Relaxed structures: amorphous Al56Y36Si8 oxide

A learned potential made each cell by melting and quenching, and set its density. DFT then relaxed only the atoms.

A cell of the glass (Al17O48Si3Y11), relaxed in r2SCAN:
79
Lattice="10.0317 0 0 0 10.0317 0 0 0 10.0317" pbc="T T T"
Al 6.71 2.754 0.1
Y 9.365 9.777 0.086
O 8.313 7.092 0.18
Al 2.471 0.434 0.323
O 6.656 0.985 0.279
Y 0.39 3.029 0.335
O 5.161 3.714 0.341
O 2.375 4.115 0.57
Al 6.699 7.709 0.58
O 3.988 9.627 0.863
Al 3.666 2.927 1.019
O 8.014 3.517 0.986
Si 5.511 0.282 1.247
Y 2.861 7.633 1.188
O 1.149 1.021 1.327
O 5.833 6.313 1.279
O 1.063 6.493 1.507
Al 9.389 6.824 1.599
O 6.306 8.976 1.734
O 4.973 1.613 1.998
O 9.406 8.556 2.015
O 0.157 3.529 2.504
Al 8.461 3.94 2.641
O 3.091 3 2.743
O 3.575 6.526 2.806
Y 1.968 4.978 2.946
O 8.689 5.739 2.884
Al 5.273 6.206 3.071
O 9.11 0.969 3.489
Y 1.224 1.875 3.589
Al 9.574 9.332 3.562
O 7.522 3.143 3.908
O 5.214 4.71 3.987
O 1.225 9.621 3.978
Y 4.909 2.501 4.059
O 6.385 0.505 4.322
O 6.048 7.213 4.298
Al 7.842 1.528 4.525
O 8.478 8.504 4.695
O 1.568 3.822 4.804
O 1.213 6.524 4.811
Al 6.662 8.819 4.765
Y 9.101 6.326 5.056
O 3.192 1.201 5.207
Al 2.254 9.743 5.352
O 3.104 8.251 5.561
O 0.281 2.003 5.925
Si 2.331 6.893 5.932
Y 5.453 5.468 6.112
Si 0.802 3.514 6.186
O 7.96 1.395 6.334
O 5.368 3.132 6.303
O 3.36 5.739 6.402
O 9.624 4.583 6.49
O 6.237 8.752 6.52
O 7.896 6.639 6.87
O 1.222 9.942 6.852
Al 9.59 0.845 7.183
Al 6.613 2.168 7.178
Y 3.482 1.818 7.367
O 1.9 3.455 7.427
O 1.539 7.19 7.401
Al 7.554 8.199 7.593
O 5.489 1.035 7.839
Al 5.264 9.354 7.89
Al 1.928 8.804 7.979
O 8.861 9.29 7.958
O 3.545 9.451 7.99
Y 8.243 5.088 8.415
O 5.971 5.523 8.374
O 7.284 3.087 8.491
Y 2.034 5.292 8.667
O 9.831 1.476 8.859
O 6.329 8.388 8.986
O 0.07 4.895 9.342
O 3.166 1.842 9.648
O 3.647 6.401 9.666
O 1.525 9.055 9.685
Al 5.11 5.442 9.874

A cell of the glass (Al18O49Si2Y12), relaxed in r2SCAN:
81
Lattice="10.1077 0 0 0 10.1077 0 0 0 10.1077" pbc="T T T"
O 5.296 5.284 0.206
Al 3.704 6.012 0.223
Al 1.575 0.471 0.347
Al 8.324 2.517 0.43
O 2.614 4.651 0.482
Y 6.922 6.747 0.709
Al 4.054 8.84 0.698
O 2.259 1.991 0.818
O 0.572 7.05 0.763
Y 0.432 4.903 1.268
O 9.46 1.543 1.353
Al 5.488 3.886 1.36
O 3.489 7.307 1.445
O 7.162 3.284 1.492
Y 9.006 9.414 1.643
O 8.579 5.768 1.801
O 1.225 9.62 1.751
O 7.082 8.581 1.962
O 4.445 9.908 1.998
O 4.327 3.277 2.604
O 5.797 5.368 2.671
Y 1.632 7.644 2.66
Y 3.22 1.433 2.835
Al 9.911 1.976 3
O 9.827 3.719 3.224
Y 7.69 4.771 3.445
O 1.806 5.421 3.443
O 9.626 8.243 3.553
Y 5.835 9.154 3.595
O 8.774 0.836 3.766
O 1.264 1.471 3.762
Y 4.12 4.966 4.012
Al 0.571 4.691 4.519
O 3.905 0.062 4.598
O 7.287 7.363 4.558
O 1.876 8.326 4.737
O 9.398 5.901 4.837
O 4.655 7.496 4.827
Si 8.905 7.469 4.801
O 7.36 3.049 4.942
Al 7.801 1.386 5.122
Y 0.454 9.973 5.084
O 6.407 0.386 5.325
Al 3.414 8.643 5.373
O 3.678 3.304 5.458
O 6.039 5.231 5.755
Al 6.075 6.958 5.791
O 0.917 3.664 5.916
O 9.105 8.4 6.117
Y 4.428 1.337 6.29
O 8.93 1.037 6.479
Al 6.884 3.842 6.456
O 2.456 5.761 6.533
Al 2.523 3.97 6.595
O 1.788 0.644 6.677
O 3.533 8.91 7.123
O 6.246 7.986 7.187
O 8.417 3.999 7.282
O 5.829 2.784 7.359
Y 0.259 2.25 7.626
Y 7.864 9.584 7.75
Si 1.926 6.482 7.893
O 1.113 7.958 8.043
Al 1.985 9.592 8.044
O 5.486 0.325 8.144
O 2.527 3.097 8.143
Al 4.964 8.709 8.165
Al 9.104 4.916 8.526
O 0.653 5.611 8.474
O 3.232 6.653 8.793
O 0.708 0.522 8.948
Al 5.923 1.899 8.88
O 8.4 6.363 9.108
O 7.579 1.528 9.306
Al 9.879 7.407 9.331
O 8.829 8.819 9.585
O 2.925 9.627 9.64
O 9.481 3.646 9.737
Al 3.091 3.118 9.849
O 5.319 8.198 9.783
O 4.832 2.686 10.036

A cell of the glass (Al17O48Si3Y11), relaxed in r2SCAN:
79
Lattice="10.0317 0 0 0 10.0317 0 0 0 10.0317" pbc="T T T"
Al 4.982 0.963 0.01
Y 8.99 4.71 0.094
O 3.985 6.06 0.185
O 3.95 9.577 0.177
O 9.181 0.239 0.323
O 6.445 0.085 0.416
O 2.586 3.848 0.592
Y 0.112 7.871 0.554
Si 2.546 5.502 0.751
O 1.659 1.559 0.98
Al 9.888 1.714 1.003
O 4.515 2.105 1.224
Y 5.415 8.079 1.206
Y 5.682 4.112 1.65
O 1.796 9.045 1.58
O 9.026 3.085 1.849
O 9.428 6.01 1.755
Al 2.901 2.522 2.015
O 2.478 5.754 2.357
O 5.928 6.158 2.352
O 7.478 8.236 2.377
O 9.496 0.835 2.824
Si 2.678 9.372 2.894
O 4.046 3.555 3.142
O 4.094 8.635 3.071
O 2.962 0.971 3.204
O 6.677 3.016 3.23
Al 8.305 9.555 3.151
Al 8.224 2.198 3.371
O 1.598 3.339 3.38
Y 9.775 4.818 3.472
Al 6.968 6.877 3.565
Al 2.808 4.659 3.742
O 7.251 0.661 4.035
Y 5.145 1.747 4.174
O 1.745 9.021 4.208
Y 0.99 1.405 4.47
O 7.956 5.696 4.486
O 9.008 8.681 4.515
O 9.257 2.79 4.72
O 0.882 6.249 4.69
O 6.092 7.784 4.82
Al 0.499 7.932 4.889
O 3.118 5.017 5.428
Y 4.05 8.233 5.542
Y 7.265 9.199 5.925
O 5.293 0.11 6.049
O 3.963 2.394 6.015
Al 7.945 5.307 6.23
O 0.388 0.887 6.539
O 0.754 8.06 6.607
Al 3.668 3.963 6.739
O 2.92 9.775 6.67
O 7.215 3.792 6.778
O 7.427 6.849 6.932
O 9.53 4.941 6.989
Y 1.461 5.959 6.953
Y 9.257 2.715 7.13
Al 4.032 1.031 7.201
O 3.637 6.908 7.317
Al 1.3 9.585 7.337
O 2.201 3.929 7.759
O 4.928 4.488 7.897
O 7.681 9.032 8.178
O 7.726 1.781 8.323
Al 6.362 3.186 8.254
O 5.182 1.747 8.441
Si 7.453 7.425 8.43
Al 4.625 6.139 8.534
O 2.662 1.353 8.668
O 1.219 9.118 9.029
O 5.992 7.172 9.107
Al 1.928 2.885 9.198
Al 7.771 0.363 9.344
O 8.626 6.843 9.34
O 0.134 2.883 9.389
O 6.894 4.005 9.789
O 1.331 6.072 9.858
Al 2.277 0.074 10.029

A cell of the glass (Al18O49Si2Y12), relaxed in r2SCAN:
81
Lattice="10.1077 0 0 0 10.1077 0 0 0 10.1077" pbc="T T T"
O 4.353 8.759 0.139
O 1.752 8.279 0.223
O 6.99 2.269 0.498
Y 3.258 6.821 0.462
O 5.621 6.279 0.603
Al 0.18 8.752 0.726
Y 2.897 0.055 1.046
O 1.978 5.123 1.215
Al 5.746 9.248 1.195
O 4.573 3.918 1.445
Y 9.912 5.283 1.459
O 9.589 2.887 1.594
O 9.48 7.503 1.637
Al 7.853 2.885 1.842
O 0.58 10.075 1.839
Al 5.821 5.113 1.856
Al 2.914 3.937 2.089
O 4.986 0.404 2.155
Al 0.542 1.666 2.249
O 2.232 2.274 2.223
O 7.504 4.615 2.167
O 6.712 8.319 2.335
O 3.259 8.196 2.722
O 5.338 5.737 3.446
O 7.567 2.272 3.489
Y 8.937 8.454 3.501
Al 6.052 7.343 3.608
O 10.097 5.275 3.664
O 2.961 4.496 3.77
O 0.288 1.419 3.969
Y 5.687 1.016 4.05
Si 3.528 8.724 4.202
O 3.215 0.19 4.615
Al 8.782 1.568 4.63
O 4.555 2.725 4.593
Y 8.247 4.769 4.582
O 7.486 7.044 4.562
O 5.158 8.572 4.567
Y 2.374 2.366 4.655
Al 4.619 4.544 4.738
O 7.876 0.025 4.793
Y 1.625 5.967 5.015
O 0.038 7.764 5.052
O 2.672 8.067 5.418
O 6.261 4.34 5.62
O 9.14 2.909 5.686
O 3.909 5.605 5.988
O 1.632 3.919 6.111
Y 6.861 8.606 6.264
Al 2.353 9.67 6.319
O 1.833 1.396 6.657
Al 10.015 7.797 6.794
Al 0.335 2.666 6.93
O 8.259 4.98 6.995
Si 6.805 4.257 7.148
O 0.634 6.234 7.163
O 0.925 9.136 7.265
O 6.296 0.129 7.439
Al 4.504 6.215 7.518
O 8.409 7.831 7.5
O 3.616 9.895 7.5
O 9.549 1.413 7.818
Al 2.246 4.42 7.783
O 5.379 7.735 7.827
O 6.792 2.858 7.911
O 5.858 5.184 8.122
Al 9.614 5.246 8.102
Al 3.082 1.375 8.226
O 3.379 3.128 8.194
O 0.586 3.864 8.331
Al 0.477 0.195 8.518
O 3.136 5.803 8.556
Al 5.038 9.519 8.595
Y 7.699 0.984 8.9
O 1.817 0.911 9.383
O 4.501 1.104 9.402
Y 7.209 7.124 9.36
Y 5.207 3.153 9.51
O 8.916 5.741 9.604
O 9.404 9.57 9.581
O 6.684 9.287 9.82

A cell of the glass (Al17O48Si3Y11), relaxed in r2SCAN:
79
Lattice="10.0317 0 0 0 10.0317 0 0 0 10.0317" pbc="T T T"
Y 9.826 5.604 0.043
O 8.725 1.911 0.27
O 2.119 4.558 0.286
Si 4.626 9.568 0.349
O 5.93 0.443 0.566
O 4.928 7.959 0.574
O 0.469 9.634 0.716
Y 3.184 6.537 1.007
O 7.862 8.702 1.014
Al 7.736 3.128 1.085
O 5.039 5.047 1.112
O 1.072 7.206 1.103
O 3.318 9.945 1.201
Al 9.935 1.117 1.26
O 1.299 2.084 1.675
O 8.948 4.24 1.707
Al 2.208 3.562 1.816
Y 6.538 7.086 1.805
Al 7.127 0.231 1.861
O 6.635 2.37 2.196
Al 2.665 0.877 2.515
Y 9.938 8.452 2.509
O 8.775 0.652 2.601
O 3.554 2.555 2.583
O 1.498 4.772 2.959
O 6.265 9.289 3.071
Al 5.235 2.79 3.189
Al 9.729 4.717 3.223
O 1.212 0.146 3.322
O 9.004 6.381 3.309
O 4.079 6.459 3.298
O 3.561 9.969 3.959
O 5.393 4.26 4.081
O 6.561 6.595 4.225
O 1.08 7.776 4.297
Si 5.147 5.811 4.391
Al 5.272 9.897 4.393
O 5.517 1.668 4.556
O 9.609 3.636 4.622
Y 9.547 1.386 4.681
Al 2.104 9.248 4.685
Y 2.339 6.087 4.81
Al 8.209 6.786 4.853
O 8.506 8.405 5.51
O 1.054 0.199 5.792
O 4.426 5.998 5.844
O 7.758 0.914 5.897
Al 6.484 2.193 5.935
O 5.59 9.164 5.964
O 2.663 8.112 6.08
O 8.852 5.85 6.173
Al 9.698 4.189 6.479
O 1.444 4.906 6.507
O 7.503 3.516 6.559
Al 7.275 9.188 6.618
Y 0.403 8.161 6.772
O 0.051 2.297 6.981
Al 1.348 1.094 7.296
O 5.792 1.813 7.491
Y 4.354 7.841 7.458
O 2.815 2.035 7.598
O 6.798 7.628 7.77
Y 7.27 5.396 7.861
Y 8.121 1.903 8.171
Y 2.74 4.219 8.154
O 1.198 9.679 8.246
O 8.097 9.685 8.177
O 9.319 4.456 8.326
Al 4.354 1.527 8.378
O 4.869 5.116 8.504
O 9.741 7.579 8.839
O 4.274 9.825 8.777
O 2.6 7.388 9.024
Al 8.001 8.165 9.228
O 4.271 2.875 9.581
Al 1.173 8.478 9.61
O 6.831 3.706 9.665
Si 5.25 4.164 9.807
O 7.705 6.411 9.967

A cell of the glass (Al19O49Si2Y11), relaxed in r2SCAN:
81
Lattice="10.0698 0 0 0 10.0698 0 0 0 10.0698" pbc="T T T"
Y 5.666 9.259 0.039
O 6.235 1.208 0.504
Al 2.811 4.902 0.479
O 9.029 0.1 0.745
O 9.126 6.099 0.708
O 6.327 7.048 0.733
O 5.774 4.013 0.829
Al 3.174 0.741 0.897
O 8.614 3.081 0.916
O 1.449 0.754 1.096
O 3.965 9.298 1.376
O 1.489 4.075 1.465
O 3.804 5.709 1.641
O 3.729 2.228 1.711
Al 7.123 3.482 1.795
Al 5.573 5.816 1.76
Al 0.125 5.203 1.933
Y 9.646 8.096 1.9
Y 9.62 1.554 2.346
O 1.006 6.614 2.536
Al 2.49 3.06 2.633
O 6.824 4.94 2.84
O 6.855 2.221 3.032
Al 4.483 8.888 2.998
O 6.049 9.667 3.135
O 5.153 7.188 3.239
O 9.402 4.446 3.32
O 9.751 9.659 3.408
O 1.336 2.101 3.564
O 8.322 7.305 3.634
Y 2.88 6.549 3.77
O 2.936 8.905 3.829
O 3.043 4.164 3.902
Si 6.463 0.919 3.96
Al 8.088 5.53 4.19
Y 5.285 3.581 4.494
Al 8.549 8.838 4.652
Y 1.448 0.047 4.839
O 7.858 0.561 4.763
O 5.173 1.319 4.873
Al 5.897 7.188 4.921
Y 0.829 4.003 5.068
O 6.472 5.558 5.227
O 1.637 6.051 5.468
O 4.335 7.396 5.639
O 7.081 3.029 5.651
O 9.174 5.475 5.686
O 9.99 8.516 5.685
O 7.122 8.256 5.751
O 10.011 1.895 5.897
Al 0.188 6.824 6.09
Al 8.228 1.853 6.273
O 4.309 3.451 6.515
O 2.435 1.023 6.594
Y 4.597 1.269 7.17
O 7.429 0.573 7.341
Al 1.09 1.913 7.293
Y 6.507 4.373 7.33
O 1.551 3.697 7.383
Al 4.125 7.439 7.352
Al 7.023 8.925 7.387
Al 3.332 4.3 7.734
O 8.574 3.098 7.77
O 5.264 8.828 7.84
O 4.348 5.765 7.853
O 0.216 6.761 7.861
O 2.608 7.971 8.028
O 5.879 2.62 8.486
O 0.269 1.153 8.615
O 7.759 5.581 8.558
Y 9.705 4.695 8.697
Si 1.413 7.307 8.837
O 7.644 8.372 8.95
Y 7.943 1.63 9.309
O 3.943 0.99 9.399
O 3.495 3.723 9.429
O 1.745 5.878 9.561
Al 7.699 6.786 9.757
Al 0.474 0.05 9.901
O 0.806 8.392 9.893
Al 4.941 2.575 10.057
